Relaxed crystal structures

TeO (P42/mnm), relaxed in r2SCAN+rVV10:
{"group": "P4_2/mnm", "cell": {"a": 4.686, "c": 17.917}, "sites": [["Te", "4e", 0, 0, 0.212], ["Te", "4f", 0.2073, 0.2073, 0], ["O", "8j", 0.194, 0.194, 0.2887]]}

TeO (P21), relaxed in r2SCAN+rVV10:
{"group": "P2_1", "cell": {"a": 12.261, "b": 5.033, "c": 5.764, "beta": 79.75}, "sites": [["Te", "2a", 0.1183, 0.0255, 0.0801], ["Te", "2a", 0.1192, 0.484, 0.5793], ["O", "2a", 0.0295, 0.6545, 0.9021], ["O", "2a", 0.0292, 0.8574, 0.4013], ["O", "2a", 0.1626, 0.1905, 0.7583], ["O", "2a", 0.1632, 0.3193, 0.2572], ["Te", "2a", 0.4103, 0.8649, 0.3052], ["Te", "2a", 0.4034, 0.7043, 0.7528]]}

TeO (P21), relaxed in r2SCAN+rVV10:
{"group": "P2_1", "cell": {"a": 34.657, "b": 5.132, "c": 5.673, "beta": 84.52}, "sites": [["Te", "2a", 0.0418, 0.0547, 0.1034], ["Te", "2a", 0.0418, 0.5245, 0.6034], ["O", "2a", 0.0094, 0.6895, 0.9083], ["O", "2a", 0.0094, 0.8898, 0.4083], ["O", "2a", 0.059, 0.2466, 0.7969], ["O", "2a", 0.059, 0.3327, 0.2969], ["Te", "2a", 0.1373, 0.5556, 0.0472], ["Te", "2a", 0.1372, 1.0232, 0.5468], ["O", "2a", 0.1689, 0.1849, 0.8187], ["O", "2a", 0.169, 0.3953, 0.3216], ["O", "2a", 0.1203, 0.7423, 0.7582], ["O", "2a", 0.1201, 0.8362, 0.2577], ["Te", "2a", 0.2206, 0.0596, 0.7471], ["Te", "2a", 0.2205, 0.52, 0.2483], ["O", "2a", 0.1888, 0.6861, -0.0226], ["O", "2a", 0.1886, 0.8926, 0.475], ["O", "2a", 0.236, 0.2311, 0.0435], ["O", "2a", 0.2368, 0.3475, 0.5426], ["Te", "2a", 0.3126, 0.6433, 0.8564], ["Te", "2a", 0.3382, -0.0093, 0.1763], ["Te", "2a", 0.3697, 0.6264, 0.4752], ["Te", "2a", 0.4177, 0.1204, 0.7566], ["Te", "2a", 0.4465, 0.4913, 0.0605], ["Te", "2a", 0.475, 0.1211, 0.367]]}

TeO (P212121), relaxed in r2SCAN+rVV10:
{"group": "P2_12_12_1", "cell": {"a": 4.594, "b": 7.756, "c": 4.1}, "sites": [["Te", "4a", 0.5379, 0.08, 0.1871], ["O", "4a", 0.1723, 0.1148, 0.4851]]}

TeO (P21), relaxed in r2SCAN+rVV10:
{"group": "P2_1", "cell": {"a": 41.314, "b": 4.578, "c": 7.608, "beta": 90.34}, "sites": [["Te", "2a", 0.0269, 0.527, 0.8787], ["O", "2a", -0.0021, 0.1649, 0.313], ["O", "2a", 0.0155, 0.7905, 0.0592], ["Te", "2a", 0.0331, 0.4854, 0.3785], ["Te", "2a", 0.0865, 0.9875, 0.6268], ["O", "2a", 0.0439, 0.2167, 0.5583], ["O", "2a", 0.0582, 0.3474, 0.1891], ["O", "2a", 0.0618, 0.8516, 0.8183], ["O", "2a", 0.0756, 0.7167, 0.4486], ["Te", "2a", 0.0935, 0.0293, 0.1252], ["Te", "2a", 0.1479, 0.5372, 0.8801], ["O", "2a", 0.1177, 0.1597, 0.323], ["O", "2a", 0.1219, 0.6678, 0.6906], ["O", "2a", 0.1366, 0.8006, 0.0612], ["O", "2a", 0.1049, 0.2996, 0.9499], ["Te", "2a", 0.1517, 0.4888, 0.3807], ["Te", "2a", 0.2067, 0.9932, 0.6175], ["O", "2a", 0.165, 0.2356, 0.5646], ["O", "2a", 0.1763, 0.3382, 0.1941], ["O", "2a", 0.1822, 0.8546, 0.8106], ["O", "2a", 0.1939, 0.7358, 0.4374], ["Te", "2a", 0.2137, 0.0405, 0.1439], ["Te", "2a", 0.2623, 0.5318, 0.892], ["O", "2a", 0.2377, 0.1714, 0.3299], ["O", "2a", 0.2419, 0.6547, 0.6843], ["O", "2a", 0.2579, 0.8671, 1.0284], ["O", "2a", 0.2222, 0.3495, 0.9703], ["Te", "2a", 0.2911, 0.4635, 0.4363], ["Te", "2a", 0.3306, 0.2163, 0.1766], ["Te", "2a", 0.3844, 0.1381, 0.4017], ["Te", "2a", 0.4298, 0.5144, 0.2432], ["Te", "2a", 0.4767, 0.1172, 0.1109], ["Te", "2a", 0.3267, 0.8305, 0.6639], ["Te", "2a", 0.3758, 0.6166, 0.8967], ["Te", "2a", 0.427, -0.0226, 0.7537], ["Te", "2a", 0.4755, 0.6107, 0.6153]]}

TeO (P21), relaxed in r2SCAN+rVV10:
{"group": "P2_1", "cell": {"a": 57.363, "b": 5.193, "c": 5.651, "beta": 92.31}, "sites": [["Te", "2a", 0.0251, 0.0492, 0.1379], ["Te", "2a", 0.0251, 0.5164, 0.6379], ["O", "2a", 0.0057, 0.6791, 0.9182], ["O", "2a", 0.0057, 0.8865, 0.4183], ["O", "2a", 0.0355, 0.2414, 0.8453], ["O", "2a", 0.0355, 0.3242, 0.3453], ["Te", "2a", 0.0822, 0.5492, 0.1612], ["Te", "2a", 0.0822, 1.0163, 0.6612], ["O", "2a", 0.1016, 0.1791, 0.9575], ["O", "2a", 0.1016, 0.3866, 0.4576], ["O", "2a", 0.0719, 0.7412, 0.8602], ["O", "2a", 0.0719, 0.8243, 0.3602], ["Te", "2a", 0.1324, 0.0494, 0.9266], ["Te", "2a", 0.1324, 0.5163, 0.4266], ["O", "2a", 0.1131, 0.679, 0.1304], ["O", "2a", 0.1131, 0.8866, 0.6304], ["O", "2a", 0.1428, 0.2411, 0.2278], ["O", "2a", 0.1428, 0.3245, 0.7278], ["Te", "2a", 0.1895, 0.5501, 0.9506], ["Te", "2a", 0.1897, 1.015, 0.4499], ["O", "2a", 0.2087, 0.1715, 0.1636], ["O", "2a", 0.2084, 0.39, 0.6652], ["O", "2a", 0.1793, 0.7369, 0.246], ["O", "2a", 0.1793, 0.8276, 0.7453], ["Te", "2a", 0.2398, 0.0547, 0.2227], ["Te", "2a", 0.2395, 0.511, 0.7221], ["O", "2a", 0.2206, 0.6754, 1.0058], ["O", "2a", 0.2207, 0.8893, 0.5062], ["O", "2a", 0.2493, 0.2275, 0.9218], ["O", "2a", 0.2489, 0.3416, 0.4195], ["Te", "2a", 0.2943, 0.8925, 0.6997], ["Te", "2a", 0.3128, 0.557, 0.3599], ["Te", "2a", 0.3325, 0.0525, 0.9436], ["Te", "2a", 0.3516, 0.3826, 0.5953], ["Te", "2a", 0.3865, 0.7286, 0.188], ["Te", "2a", 0.4043, 0.0706, 0.8646], ["Te", "2a", 0.4212, 0.7014, 0.5472], ["Te", "2a", 0.451, 0.2007, 0.2671], ["Te", "2a", 0.4678, 0.5705, 0.9534], ["Te", "2a", 0.4852, 0.202, 0.6407]]}

TeO (P1), relaxed in r2SCAN+rVV10:
{"group": "P1", "cell": {"a": 33.598, "b": 5.58, "c": 5.459, "alpha": 90.02, "beta": 90.83, "gamma": 93.15}, "sites": [["Te", "1a", 0.0415, 0.025, 0.128], ["Te", "1a", 0.0415, 0.4773, 0.6281], ["O", "1a", 0.0103, 0.6171, 0.9325], ["O", "1a", 0.0103, 0.8645, 0.4323], ["O", "1a", 0.0593, 0.2244, 0.8324], ["O", "1a", 0.0593, 0.2896, 0.3324], ["Te", "1a", 0.137, 0.5571, 0.1381], ["Te", "1a", 0.1366, 1.0072, 0.6373], ["O", "1a", 0.1674, 0.1645, 0.9496], ["O", "1a", 0.1678, 0.423, 0.452], ["O", "1a", 0.119, 0.742, 0.8375], ["O", "1a", 0.1189, 0.8106, 0.3368], ["Te", "1a", 0.221, 0.0874, 0.9002], ["Te", "1a", 0.2217, 0.5302, 0.3993], ["O", "1a", 0.1905, 0.6754, 0.0904], ["O", "1a", 0.1902, 0.9248, 0.5907], ["O", "1a", 0.2363, 0.2624, 0.2112], ["O", "1a", 0.2381, 0.3601, 0.709], ["Te", "1a", 0.9568, 0.497, 0.8754], ["Te", "1a", 0.9568, 0.9492, 0.3755], ["O", "1a", 0.9881, 0.1098, 0.0709], ["O", "1a", 0.9881, 0.3572, 0.571], ["O", "1a", 0.9391, 0.6846, 0.1711], ["O", "1a", 0.9391, 0.7499, 0.6711], ["Te", "1a", 0.8617, -0.0347, 0.8658], ["Te", "1a", 0.8614, 0.415, 0.3656], ["O", "1a", 0.8305, 0.551, 0.0542], ["O", "1a", 0.8308, 0.8082, 0.5513], ["O", "1a", 0.8795, 0.1622, 0.1654], ["O", "1a", 0.8796, 0.2295, 0.6656], ["Te", "1a", 0.7767, 0.44, 0.1025], ["Te", "1a", 0.7771, 0.8831, 0.6032], ["O", "1a", 0.8082, 0.0488, 0.9117], ["O", "1a", 0.8079, 0.2952, 0.4127], ["O", "1a", 0.7615, 0.6117, 0.7969], ["O", "1a", 0.7601, 0.6999, 0.2971], ["Te", "1a", 0.309, 0.7077, -0.0277], ["Te", "1a", 0.3398, 1.0542, 0.288], ["Te", "1a", 0.3682, 0.3777, -0.0689], ["Te", "1a", 0.4157, 0.6779, 0.4299], ["Te", "1a", 0.4439, 1.0031, 0.7935], ["Te", "1a", 0.4734, 0.3289, 0.4404], ["Te", "1a", 0.5216, 0.6189, -0.0559], ["Te", "1a", 0.5509, 0.9452, 0.303], ["Te", "1a", 0.5793, 0.2706, -0.0542], ["Te", "1a", 0.6267, 0.5701, 0.4556], ["Te", "1a", 0.6564, 0.8934, 0.8166], ["Te", "1a", 0.6855, 0.2421, 0.5058]]}
